Relaxed structures: Cmcm La3TaO7(110) on P63mc PbI2(0001) [4H polytype]

2 cells of La3TaO7(110) on 6 of PbI2(0001), with [001] along [1-100]; the film is strained by +2.1% and +1.8% in the plane and −1.5% along its normal. The learned potential PET-MAD placed the film on the substrate, for up to three pairs of terminations. DFT then relaxed up to 6 Å on each side of the interface, with the rest of the substrate held and the rest of the film rigid, and the same atoms of each slab alone.

The interface (48 I, 36 La, 84 O, 24 Pb and 12 Ta atoms), relaxed in r2SCAN+rVV10:
204
Lattice="0 7.915 0 -13.7091 0 0 0 0 60.48" pbc="T T F"
I -9.142 2.634 6.91
I -4.572 2.634 6.91
I -0.002 2.634 6.91
I -11.427 6.591 6.91
I -6.857 6.591 6.91
I -2.287 6.591 6.91
Pb -11.425 1.314 8.795
Pb -6.855 1.314 8.795
Pb -2.286 1.314 8.795
Pb -9.14 5.271 8.795
Pb -4.57 5.271 8.795
Pb -0.001 5.271 8.795
I -11.428 3.953 10.672
I -6.858 3.953 10.672
I -2.289 3.953 10.672
I -9.143 7.91 10.672
I -4.574 7.91 10.672
I -0.004 7.91 10.672
I -11.424 1.319 14.001
I -6.855 1.319 14.001
I -2.285 1.319 14.001
I -9.139 5.277 14.001
I -4.57 5.277 14.001
I 0 5.277 14.001
Pb -9.139 2.638 15.883
Pb -4.57 2.638 15.883
Pb 0 2.638 15.883
Pb -11.424 6.596 15.883
Pb -6.855 6.596 15.883
Pb -2.285 6.596 15.883
I -9.139 0 17.764
I -4.57 0 17.764
I 0 0 17.764
I -11.424 3.957 17.764
I -6.855 3.957 17.764
I -2.285 3.957 17.764
I -9.139 2.638 21.062
I -4.57 2.638 21.062
I 0 2.638 21.062
I -11.424 6.596 21.062
I -6.855 6.596 21.062
I -2.285 6.596 21.062
Pb -11.424 1.319 22.944
Pb -6.855 1.319 22.944
Pb -2.285 1.319 22.944
Pb -9.139 5.277 22.944
Pb -4.57 5.277 22.944
Pb 0 5.277 22.944
I -9.139 0 24.825
I -4.57 0 24.825
I 0 0 24.825
I -11.424 3.957 24.825
I -6.855 3.957 24.825
I -2.285 3.957 24.825
I -0.037 5.334 27.846
I -11.359 1.412 27.994
I -2.328 1.306 28.067
I -8.851 5.272 28.212
I -6.748 1.025 28.408
I -4.714 5.208 28.419
Pb -11.364 6.493 29.567
Pb -9.013 2.598 29.841
Pb -0.02 2.726 29.793
Pb -2.259 6.502 29.876
Pb -4.512 2.548 30.054
Pb -6.863 6.35 31.355
I -13.557 0.14 31.483
I -11.401 4.041 31.711
I -9.636 0.066 31.869
I -2.176 3.974 31.914
I -3.95 0.02 32.164
I -6.858 3.189 32.27
O -6.773 6.462 33.468
O -0.037 5.979 33.956
La -1.065 7.638 34.676
La -7.915 0.011 34.806
La -11.788 5.708 34.92
La -4.973 5.747 34.921
O -9.484 6.452 35.337
O -2.849 6.328 35.391
O -12.559 7.868 35.649
O -5.734 7.87 35.672
O -5.293 3.669 35.838
O -11.999 3.631 35.927
O -1.125 0.177 37.14
O -7.961 0.235 37.193
O -13.187 5.79 37.235
O -6.351 5.806 37.23
La -10.016 2.004 37.42
La -3.097 1.968 37.401
O -7.955 3.512 37.365
O -1.085 3.506 37.382
Ta -12.903 3.88 37.61
Ta -6.062 3.87 37.589
La -9.115 5.827 37.618
La -2.246 5.789 37.621
Ta -12.861 7.839 37.586
Ta -5.98 7.835 37.635
O -5.74 1.848 37.935
O -12.611 1.844 37.953
O -10.932 7.613 37.957
O -4.07 7.614 37.977
O -3.994 4.072 38.102
O -10.837 4.094 38.179
O -13.25 7.556 39.495
O -6.368 7.562 39.522
O -9.614 1.853 39.585
O -2.756 1.851 39.574
O -13.115 4.066 39.572
O -6.261 4.066 39.559
O -9.328 5.911 39.904
O -2.495 5.883 39.91
La -7.278 1.885 40.18
La -0.423 1.885 40.18
La -10.708 3.866 40.616
La -3.854 3.866 40.616
La -10.71 7.822 40.614
La -3.855 7.822 40.614
La -7.289 5.844 41.048
La -0.434 5.844 41.048
O -12.038 1.886 41.254
O -5.183 1.886 41.254
O -11.832 5.844 41.543
O -4.977 5.844 41.543
O -8.231 0.143 41.745
O -1.377 0.143 41.745
O -8.234 3.632 41.747
O -1.38 3.632 41.747
O -10.52 0.147 43.327
O -3.666 0.147 43.327
O -10.521 3.63 43.328
O -3.666 3.63 43.328
O -8.812 5.845 43.332
O -1.958 5.845 43.332
La -12.417 1.888 43.544
La -5.563 1.888 43.544
Ta -8.57 3.868 43.69
Ta -1.715 3.868 43.69
Ta -8.569 7.825 43.689
Ta -1.715 7.825 43.689
La -11.574 5.845 43.834
La -4.719 5.845 43.834
O -8.324 1.887 44.043
O -1.469 1.887 44.043
O -13.473 4.104 44.048
O -6.618 4.104 44.048
O -13.473 7.584 44.046
O -6.618 7.584 44.046
O -8.908 4.099 45.633
O -2.053 4.099 45.633
O -8.906 7.589 45.632
O -2.051 7.589 45.632
O -12.158 1.887 45.835
O -5.303 1.887 45.835
O -11.952 5.846 46.126
O -5.097 5.846 46.126
La -9.85 1.885 46.332
La -2.995 1.885 46.332
La -13.28 3.866 46.768
La -6.426 3.866 46.768
La -13.282 7.822 46.766
La -6.427 7.822 46.766
La -9.861 5.844 47.2
La -3.007 5.844 47.2
O -7.755 1.886 47.406
O -0.901 1.886 47.406
O -10.878 0.114 47.803
O -4.024 0.114 47.803
O -10.775 3.608 47.826
O -3.921 3.608 47.826
O -7.522 5.811 47.798
O -0.667 5.811 47.798
O -13.143 0.12 49.299
O -6.288 0.12 49.299
O -13.074 3.636 49.354
O -6.219 3.636 49.354
O -11.405 5.801 49.389
O -4.55 5.801 49.389
La -7.997 1.841 49.744
La -1.143 1.841 49.744
Ta -11.135 3.875 49.732
Ta -4.281 3.875 49.732
Ta -11.068 7.809 49.781
Ta -4.214 7.809 49.781
La -7.157 5.893 49.963
La -0.303 5.893 49.963
O -9.171 7.453 49.969
O -2.317 7.453 49.969
O -10.797 1.842 50.14
O -3.942 1.842 50.14
O -9.181 4.16 50.158
O -2.327 4.16 50.158
O -11.78 7.578 51.536
O -4.925 7.578 51.536
O -11.477 3.972 51.648
O -4.623 3.972 51.648
O -7.564 2.471 52.017
O -0.709 2.471 52.017
La -12.161 1.793 52.387
La -5.306 1.793 52.387
La -9.293 3.789 52.655
La -2.438 3.789 52.655
O -10.423 2.342 53.624
O -3.569 2.342 53.624

The strained slab of Cmcm La3TaO7(110) alone (36 La, 84 O and 12 Ta atoms), relaxed in r2SCAN+rVV10:
132
Lattice="0 7.915 0 -13.7091 0 0 0 0 33.6" pbc="T T F"
O -13.545 6.312 6.822
O -6.69 6.31 6.823
La -7.817 7.764 7.814
La -0.963 7.765 7.814
La -11.799 5.762 8.096
La -4.944 5.762 8.096
O -9.554 6.419 8.427
O -2.699 6.42 8.427
O -12.509 0.013 8.816
O -5.655 0.013 8.816
O -12.118 3.632 8.975
O -5.262 3.632 8.976
O -7.943 0.192 10.295
O -1.089 0.193 10.295
O -13.184 5.804 10.338
O -6.329 5.804 10.338
La -9.965 1.964 10.533
La -3.111 1.964 10.533
O -7.94 3.507 10.494
O -1.085 3.507 10.494
Ta -12.9 3.864 10.712
Ta -6.046 3.864 10.713
La -9.098 5.815 10.721
La -2.244 5.815 10.721
Ta -12.839 7.838 10.749
Ta -5.985 7.839 10.748
O -12.589 1.849 11.089
O -5.735 1.849 11.089
O -10.909 7.603 11.104
O -4.054 7.603 11.104
O -10.831 4.081 11.224
O -3.977 4.081 11.225
O -13.205 7.563 12.649
O -6.35 7.563 12.649
O -9.595 1.853 12.696
O -2.74 1.853 12.696
O -13.094 4.074 12.681
O -6.24 4.074 12.681
O -9.314 5.889 13.011
O -2.46 5.89 13.011
La -7.258 1.886 13.297
La -0.404 1.886 13.297
La -10.688 3.867 13.732
La -3.834 3.867 13.732
La -10.69 7.823 13.731
La -3.836 7.823 13.731
La -7.269 5.846 14.165
La -0.415 5.846 14.165
O -12.018 1.887 14.371
O -5.163 1.887 14.371
O -11.812 5.845 14.66
O -4.958 5.845 14.66
O -8.212 0.144 14.862
O -1.357 0.144 14.862
O -8.215 3.633 14.864
O -1.36 3.633 14.864
O -10.501 0.148 16.444
O -3.646 0.148 16.444
O -10.501 3.631 16.445
O -3.647 3.631 16.445
O -8.793 5.846 16.449
O -1.938 5.846 16.449
La -12.398 1.889 16.66
La -5.543 1.889 16.66
Ta -8.55 3.869 16.807
Ta -1.695 3.869 16.807
Ta -8.55 7.826 16.806
Ta -1.695 7.826 16.806
La -11.554 5.846 16.951
La -4.7 5.846 16.951
O -8.304 1.888 17.16
O -1.45 1.888 17.16
O -13.453 4.106 17.165
O -6.598 4.106 17.165
O -13.453 7.585 17.163
O -6.599 7.585 17.163
O -8.886 7.59 18.749
O -2.031 7.59 18.749
O -8.888 4.1 18.75
O -2.033 4.1 18.75
O -12.138 1.889 18.952
O -5.283 1.889 18.952
O -11.932 5.848 19.243
O -5.077 5.848 19.243
La -9.83 1.886 19.449
La -2.976 1.886 19.449
La -13.26 3.867 19.885
La -6.406 3.867 19.885
La -13.262 7.823 19.883
La -6.408 7.823 19.883
La -9.841 5.846 20.317
La -2.987 5.846 20.317
O -7.735 1.887 20.523
O -0.881 1.887 20.523
O -10.858 0.115 20.92
O -4.004 0.115 20.92
O -10.755 3.609 20.943
O -3.901 3.609 20.943
O -7.502 5.812 20.915
O -0.648 5.812 20.915
O -13.123 0.122 22.416
O -6.269 0.122 22.416
O -13.054 3.637 22.471
O -6.199 3.637 22.471
O -11.385 5.802 22.506
O -4.53 5.802 22.506
Ta -11.116 3.876 22.849
Ta -4.261 3.876 22.849
La -7.977 1.842 22.861
La -1.123 1.842 22.861
Ta -11.049 7.81 22.898
Ta -4.194 7.81 22.898
La -7.137 5.894 23.08
La -0.283 5.894 23.08
O -9.152 7.454 23.086
O -2.297 7.454 23.086
O -10.777 1.843 23.256
O -3.922 1.843 23.256
O -9.162 4.161 23.274
O -2.307 4.161 23.274
O -11.76 7.58 24.653
O -4.905 7.58 24.653
O -11.457 3.973 24.765
O -4.603 3.973 24.765
O -7.544 2.472 25.134
O -0.69 2.472 25.134
La -12.141 1.794 25.504
La -5.287 1.794 25.504
La -9.273 3.79 25.772
La -2.419 3.79 25.772
O -10.404 2.343 26.741
O -3.549 2.343 26.741

The interface (48 I, 36 La, 84 O, 24 Pb and 12 Ta atoms), relaxed in r2SCAN+rVV10:
204
Lattice="0 7.915 0 -13.7091 0 0 0 0 60.48" pbc="T T F"
I -9.142 2.634 6.541
I -4.572 2.634 6.541
I -0.002 2.634 6.541
I -11.427 6.591 6.541
I -6.857 6.591 6.541
I -2.287 6.591 6.541
Pb -11.425 1.314 8.427
Pb -6.855 1.314 8.427
Pb -2.286 1.314 8.427
Pb -9.14 5.271 8.427
Pb -4.57 5.271 8.427
Pb -0.001 5.271 8.427
I -11.428 3.953 10.304
I -6.858 3.953 10.304
I -2.289 3.953 10.304
I -9.143 7.91 10.304
I -4.574 7.91 10.304
I -0.004 7.91 10.304
I -11.424 1.319 13.632
I -6.855 1.319 13.632
I -2.285 1.319 13.632
I -9.139 5.277 13.632
I -4.57 5.277 13.632
I 0 5.277 13.632
Pb -9.139 2.638 15.515
Pb -4.57 2.638 15.515
Pb 0 2.638 15.515
Pb -11.424 6.596 15.515
Pb -6.855 6.596 15.515
Pb -2.285 6.596 15.515
I -9.139 0 17.395
I -4.57 0 17.395
I 0 0 17.395
I -11.424 3.957 17.395
I -6.855 3.957 17.395
I -2.285 3.957 17.395
I -9.139 2.638 20.693
I -4.57 2.638 20.693
I 0 2.638 20.693
I -11.424 6.596 20.693
I -6.855 6.596 20.693
I -2.285 6.596 20.693
Pb -11.424 1.319 22.575
Pb -6.855 1.319 22.575
Pb -2.285 1.319 22.575
Pb -9.139 5.277 22.575
Pb -4.57 5.277 22.575
Pb 0 5.277 22.575
I -9.139 0 24.456
I -4.57 0 24.456
I 0 0 24.456
I -11.424 3.957 24.456
I -6.855 3.957 24.456
I -2.285 3.957 24.456
I -6.847 1.404 27.534
I -9.187 5.246 27.627
I -4.567 5.345 27.616
I -2.072 1.351 27.884
I -13.615 5.036 27.902
I -11.575 1.35 27.995
Pb -4.544 2.609 29.319
Pb -2.163 6.53 29.398
Pb -6.946 6.637 29.4
Pb -9.127 2.587 29.513
Pb -11.391 6.571 29.56
Pb -0.041 2.547 30.943
I -6.782 4.143 31.242
I -4.556 7.882 31.221
I -9.114 0.052 31.518
I -10.859 4.087 31.707
I -2.79 4.092 31.668
I -13.693 7.25 31.754
O -13.589 2.505 33.047
O -6.878 1.896 33.525
La -11.677 1.593 34.196
La -4.807 1.589 34.227
La -7.81 3.415 34.62
La -0.991 3.602 34.74
O -9.702 2.239 34.994
O -2.638 2.226 34.989
O -12.574 3.241 35.599
O -5.619 3.347 35.599
O -12.042 0.159 35.83
O -5.035 0.154 35.903
O -7.893 3.507 37.099
O -1.055 3.541 37.134
O -13.141 5.691 37.212
La -9.795 1.647 37.33
La -2.951 1.654 37.337
O -6.289 5.71 37.252
O -7.825 0.04 37.354
O -0.984 0.031 37.389
Ta -5.888 3.708 37.542
Ta -12.733 3.691 37.566
La -9.045 5.738 37.602
La -2.238 5.758 37.638
Ta -12.785 7.567 37.562
Ta -5.921 7.59 37.575
O -10.818 3.978 37.808
O -3.957 3.978 37.853
O -12.539 1.773 37.968
O -5.688 1.78 37.959
O -10.742 7.398 38.053
O -3.878 7.403 38.127
O -13.053 3.954 39.473
O -6.217 3.957 39.469
O -12.956 7.437 39.529
O -6.114 7.453 39.533
O -9.463 1.788 39.605
O -2.597 1.792 39.605
O -9.167 5.648 39.787
O -2.309 5.649 39.811
La -7.121 1.729 40.135
La -0.266 1.729 40.135
La -10.553 3.707 40.57
La -3.698 3.707 40.57
La -10.551 7.663 40.571
La -3.696 7.663 40.571
La -7.132 5.684 41.004
La -0.277 5.684 41.004
O -11.88 1.728 41.209
O -5.026 1.728 41.209
O -11.675 5.685 41.498
O -4.82 5.685 41.498
O -8.074 3.471 41.701
O -1.219 3.471 41.701
O -8.077 7.897 41.703
O -1.222 7.897 41.703
O -10.363 3.467 43.282
O -3.508 3.467 43.282
O -8.655 5.684 43.288
O -1.8 5.684 43.288
O -10.364 7.899 43.283
O -3.509 7.899 43.283
La -12.26 1.726 43.499
La -5.405 1.726 43.499
Ta -8.412 3.704 43.645
Ta -1.557 3.704 43.645
Ta -8.412 7.661 43.646
Ta -1.558 7.661 43.646
La -11.417 5.684 43.79
La -4.562 5.684 43.79
O -8.167 1.727 43.998
O -1.312 1.727 43.998
O -13.315 3.945 44.002
O -6.461 3.945 44.002
O -13.315 7.424 44.004
O -6.461 7.424 44.004
O -8.748 3.94 45.588
O -1.894 3.94 45.588
O -8.75 7.43 45.589
O -1.896 7.43 45.589
O -12 1.726 45.791
O -5.146 1.726 45.791
O -11.794 5.683 46.081
O -4.94 5.683 46.081
La -9.693 1.729 46.287
La -2.838 1.729 46.287
La -13.125 3.707 46.722
La -6.27 3.707 46.722
La -13.123 7.663 46.723
La -6.268 7.663 46.723
La -9.704 5.684 47.156
La -2.849 5.684 47.156
O -7.598 1.728 47.361
O -0.743 1.728 47.361
O -10.726 3.49 47.748
O -3.871 3.49 47.748
O -7.362 5.743 47.702
O -0.507 5.743 47.702
O -10.618 7.9 47.775
O -3.764 7.9 47.775
O -12.935 3.45 49.274
O -6.08 3.45 49.274
O -11.143 5.731 49.319
O -4.288 5.731 49.319
O -12.872 0.052 49.381
O -6.017 0.052 49.381
La -7.778 1.794 49.587
La -0.923 1.794 49.587
Ta -10.889 3.626 49.73
Ta -4.035 3.626 49.73
Ta -10.938 7.66 49.695
Ta -4.083 7.66 49.695
O -8.971 4.005 49.858
O -2.117 4.005 49.858
O -10.472 1.74 49.997
O -3.617 1.74 49.997
La -7.082 5.653 49.968
La -0.227 5.653 49.968
O -8.924 7.474 50.112
O -2.069 7.474 50.112
O -11.513 4.046 51.515
O -4.658 4.046 51.515
O -11.191 7.293 51.614
O -4.336 7.293 51.614
O -7.222 6.309 52.345
O -0.368 6.309 52.345
La -9.051 7.565 52.637
La -2.196 7.565 52.637
La -11.943 5.614 53.033
La -5.089 5.614 53.033
O -10.14 6.404 54.002
O -3.286 6.404 54.002

The strained slab of Cmcm La3TaO7(110) alone (36 La, 84 O and 12 Ta atoms), relaxed in r2SCAN+rVV10:
132
Lattice="0 7.915 0 -13.7091 0 0 0 0 34.56" pbc="T T F"
O -13.557 2.382 6.887
O -6.705 2.377 6.89
La -11.689 1.656 7.847
La -4.836 1.653 7.849
La -7.76 3.547 8.303
La -0.907 3.543 8.305
O -9.588 2.303 8.586
O -2.733 2.296 8.588
O -12.473 3.315 9.28
O -5.618 3.315 9.279
O -12.029 0.173 9.47
O -5.177 0.165 9.468
O -7.877 3.518 10.783
O -1.022 3.519 10.785
O -13.145 5.716 10.886
O -6.291 5.714 10.887
O -7.83 0.056 11.011
O -0.975 0.057 11.012
La -9.786 1.692 10.961
La -2.933 1.691 10.963
Ta -12.73 3.721 11.222
Ta -5.876 3.721 11.221
Ta -12.775 7.604 11.206
Ta -5.921 7.603 11.205
La -9.058 5.763 11.267
La -2.202 5.764 11.267
O -10.799 4 11.503
O -3.945 4 11.503
O -12.525 1.791 11.618
O -5.668 1.789 11.614
O -10.734 7.423 11.697
O -3.879 7.423 11.697
O -13.041 3.97 13.138
O -6.188 3.968 13.137
O -9.453 1.802 13.234
O -2.599 1.802 13.235
O -12.953 7.463 13.173
O -6.099 7.462 13.173
O -9.159 5.675 13.442
O -2.305 5.675 13.442
La -7.114 1.746 13.776
La -0.26 1.746 13.776
La -10.546 3.724 14.211
La -3.692 3.724 14.211
La -10.544 7.68 14.212
La -3.69 7.68 14.212
La -7.126 5.701 14.645
La -0.271 5.701 14.645
O -11.874 1.745 14.85
O -5.02 1.745 14.85
O -11.668 5.702 15.139
O -4.814 5.702 15.139
O -8.071 -0.001 15.344
O -1.216 -0.001 15.344
O -8.068 3.488 15.342
O -1.213 3.488 15.342
O -10.357 0.001 16.925
O -3.503 0.001 16.925
O -10.357 3.484 16.924
O -3.502 3.484 16.924
O -8.649 5.701 16.929
O -1.794 5.701 16.929
La -12.254 1.743 17.14
La -5.399 1.743 17.14
Ta -8.406 3.721 17.286
Ta -1.551 3.721 17.286
Ta -8.406 7.678 17.287
Ta -1.551 7.678 17.287
La -11.41 5.7 17.431
La -4.556 5.7 17.431
O -8.16 1.744 17.64
O -1.306 1.744 17.64
O -13.309 3.962 17.643
O -6.455 3.962 17.643
O -13.309 7.441 17.645
O -6.454 7.441 17.645
O -8.742 3.957 19.229
O -1.888 3.957 19.229
O -8.744 7.447 19.23
O -1.889 7.447 19.23
O -11.994 1.743 19.432
O -5.14 1.743 19.432
O -11.788 5.699 19.723
O -4.934 5.699 19.723
La -9.686 1.746 19.928
La -2.832 1.746 19.928
La -13.118 3.724 20.363
La -6.264 3.724 20.363
La -13.116 7.68 20.364
La -6.262 7.68 20.364
La -9.698 5.701 20.797
La -2.843 5.701 20.797
O -7.591 1.745 21.003
O -0.737 1.745 21.003
O -7.355 5.76 21.343
O -0.501 5.76 21.343
O -10.612 0.002 21.416
O -3.758 0.002 21.416
O -10.72 3.507 21.39
O -3.865 3.507 21.39
O -12.928 3.467 22.916
O -6.074 3.467 22.916
O -12.865 0.069 23.022
O -6.011 0.069 23.022
O -11.137 5.748 22.961
O -4.282 5.748 22.961
La -7.772 1.811 23.228
La -0.917 1.811 23.228
Ta -10.932 7.677 23.336
Ta -4.077 7.677 23.336
Ta -10.883 3.643 23.371
Ta -4.029 3.643 23.371
O -8.965 4.021 23.499
O -2.111 4.021 23.499
O -10.465 1.757 23.639
O -3.611 1.757 23.639
La -7.075 5.67 23.61
La -0.221 5.67 23.61
O -8.917 7.49 23.753
O -2.063 7.49 23.753
O -11.507 4.063 25.156
O -4.652 4.063 25.156
O -11.185 7.31 25.255
O -4.33 7.31 25.255
O -7.216 6.326 25.986
O -0.361 6.326 25.986
La -9.045 7.582 26.278
La -2.19 7.582 26.278
La -11.937 5.631 26.674
La -5.083 5.631 26.674
O -10.134 6.42 27.643
O -3.28 6.42 27.643

The interface (48 I, 36 La, 84 O, 24 Pb and 12 Ta atoms), relaxed in r2SCAN+rVV10:
204
Lattice="0 7.915 0 -13.7091 0 0 0 0 60.48" pbc="T T F"
I -9.142 2.634 7.501
I -4.572 2.634 7.501
I -0.002 2.634 7.501
I -11.427 6.591 7.501
I -6.857 6.591 7.501
I -2.287 6.591 7.501
Pb -11.425 1.314 9.386
Pb -6.855 1.314 9.386
Pb -2.286 1.314 9.386
Pb -9.14 5.271 9.386
Pb -4.57 5.271 9.386
Pb -0.001 5.271 9.386
I -11.428 3.953 11.263
I -6.858 3.953 11.263
I -2.289 3.953 11.263
I -9.143 7.91 11.263
I -4.574 7.91 11.263
I -0.004 7.91 11.263
I -11.424 1.319 14.592
I -6.855 1.319 14.592
I -2.285 1.319 14.592
I -9.139 5.277 14.592
I -4.57 5.277 14.592
I 0 5.277 14.592
Pb -9.139 2.638 16.474
Pb -4.57 2.638 16.474
Pb 0 2.638 16.474
Pb -11.424 6.596 16.474
Pb -6.855 6.596 16.474
Pb -2.285 6.596 16.474
I -9.139 0 18.355
I -4.57 0 18.355
I 0 0 18.355
I -11.424 3.957 18.355
I -6.855 3.957 18.355
I -2.285 3.957 18.355
I -9.139 2.638 21.653
I -4.57 2.638 21.653
I 0 2.638 21.653
I -11.424 6.596 21.653
I -6.855 6.596 21.653
I -2.285 6.596 21.653
Pb -11.424 1.319 23.535
Pb -6.855 1.319 23.535
Pb -2.285 1.319 23.535
Pb -9.139 5.277 23.535
Pb -4.57 5.277 23.535
Pb 0 5.277 23.535
I -9.139 0 25.416
I -4.57 0 25.416
I 0 0 25.416
I -11.424 3.957 25.416
I -6.855 3.957 25.416
I -2.285 3.957 25.416
I -2.354 1.395 28.738
I -4.607 5.249 28.703
I -9.129 5.261 28.723
I -13.676 5.367 28.657
I -6.873 1.336 28.82
I -11.357 1.36 28.755
Pb -2.315 6.641 30.484
Pb -13.66 2.764 30.568
Pb -6.851 6.528 30.608
Pb -11.42 6.561 30.575
Pb -9.135 2.727 30.701
Pb -4.611 2.694 30.706
I -0.041 0.066 32.376
I -11.508 4.049 32.536
I -2.225 4.059 32.462
I -9.091 7.867 32.544
I -4.556 7.874 32.466
I -6.858 3.988 32.659
La -3.238 2.014 35.266
La -9.992 2.131 35.294
O -4.481 3.642 35.492
O -11.316 3.743 35.525
La -6.817 7.676 35.615
O -11.257 0.264 35.721
O -4.668 0.204 35.799
La -13.49 7.732 35.904
O -1.003 1.787 36.003
O -7.734 1.852 36.046
O -0.939 5.804 36.122
O -7.545 5.665 36.202
O -9.903 2.173 37.67
O -3.095 2.171 37.681
La -11.883 3.983 37.705
La -5.028 3.954 37.715
O -8.288 7.778 37.728
O -1.557 7.796 37.842
Ta -1.133 1.895 38.031
Ta -1.228 5.814 38.011
O -12.857 6.254 38.046
O -12.927 1.511 38.07
Ta -7.917 1.894 38.056
O -9.906 5.511 38.085
O -3.105 5.48 38.116
Ta -8.001 5.819 38.076
La -10.886 7.784 38.082
La -4.146 7.763 38.107
O -6.025 1.6 38.311
O -7.657 3.821 38.344
O -0.789 3.833 38.257
O -5.987 6.149 38.366
O -8.298 1.637 39.943
O -1.361 1.695 39.953
O -1.183 6.018 40.017
O -11.581 3.826 40.055
O -4.708 3.817 40.082
O -8.114 6.046 40.058
O -11.303 7.859 40.347
O -4.427 7.864 40.382
La -9.219 3.877 40.618
La -2.365 3.877 40.618
La -12.651 1.899 41.052
La -5.797 1.899 41.052
La -12.649 5.857 41.054
La -5.795 5.857 41.054
La -9.23 7.836 41.487
La -2.376 7.836 41.487
O -7.124 3.878 41.692
O -0.27 3.878 41.692
O -6.918 7.835 41.981
O -0.064 7.835 41.981
O -10.172 2.135 42.183
O -3.318 2.135 42.183
O -10.175 5.623 42.186
O -3.321 5.623 42.186
O -12.462 2.138 43.765
O -5.607 2.138 43.765
O -12.462 5.621 43.766
O -5.608 5.621 43.766
O -10.753 7.836 43.771
O -3.899 7.836 43.771
La -7.504 3.88 43.982
La -0.649 3.88 43.982
Ta -10.51 1.902 44.127
Ta -3.656 1.902 44.127
Ta -10.511 5.859 44.129
Ta -3.656 5.859 44.129
La -13.515 7.837 44.272
La -6.661 7.837 44.272
O -8.559 1.661 44.485
O -1.705 1.661 44.485
O -10.265 3.879 44.481
O -3.411 3.879 44.481
O -8.559 6.096 44.486
O -1.705 6.096 44.486
O -10.847 1.665 46.07
O -3.992 1.665 46.07
O -10.849 6.09 46.072
O -3.994 6.09 46.072
O -7.244 3.879 46.274
O -0.39 3.879 46.274
O -7.038 7.838 46.564
O -0.184 7.838 46.564
La -11.791 3.877 46.77
La -4.937 3.877 46.77
La -8.369 1.899 47.205
La -1.514 1.899 47.205
La -8.367 5.857 47.206
La -1.512 5.857 47.206
La -11.802 7.836 47.639
La -4.948 7.836 47.639
O -9.696 3.878 47.844
O -2.842 3.878 47.844
O -13.004 2.058 48.243
O -6.149 2.058 48.243
O -9.432 7.788 48.174
O -2.577 7.788 48.174
O -12.766 5.649 48.289
O -5.912 5.649 48.289
O -8.11 5.515 50.029
O -1.256 5.515 50.029
O -13.367 7.791 49.983
O -6.512 7.791 49.983
O -11.025 1.556 50.055
O -4.17 1.556 50.055
Ta -12.907 1.814 50.244
Ta -6.052 1.814 50.244
La -10.074 3.86 50.152
La -3.22 3.86 50.152
Ta -13.051 5.82 50.21
Ta -6.197 5.82 50.21
O -8.12 2.332 50.335
O -1.266 2.332 50.335
O -12.628 3.834 50.4
O -5.773 3.834 50.4
La -9.132 0.016 50.538
La -2.277 0.016 50.538
O -11.095 6.152 50.554
O -4.241 6.152 50.554
O -13.066 1.8 52.137
O -6.211 1.8 52.137
O -13.222 5.708 52.221
O -6.368 5.708 52.221
La -7.475 3.667 52.38
La -0.62 3.667 52.38
O -9.668 4.244 52.499
O -2.814 4.244 52.499
O -9.701 7.669 52.687
O -2.847 7.669 52.687
La -10.964 6.077 52.99
La -4.109 6.077 52.99
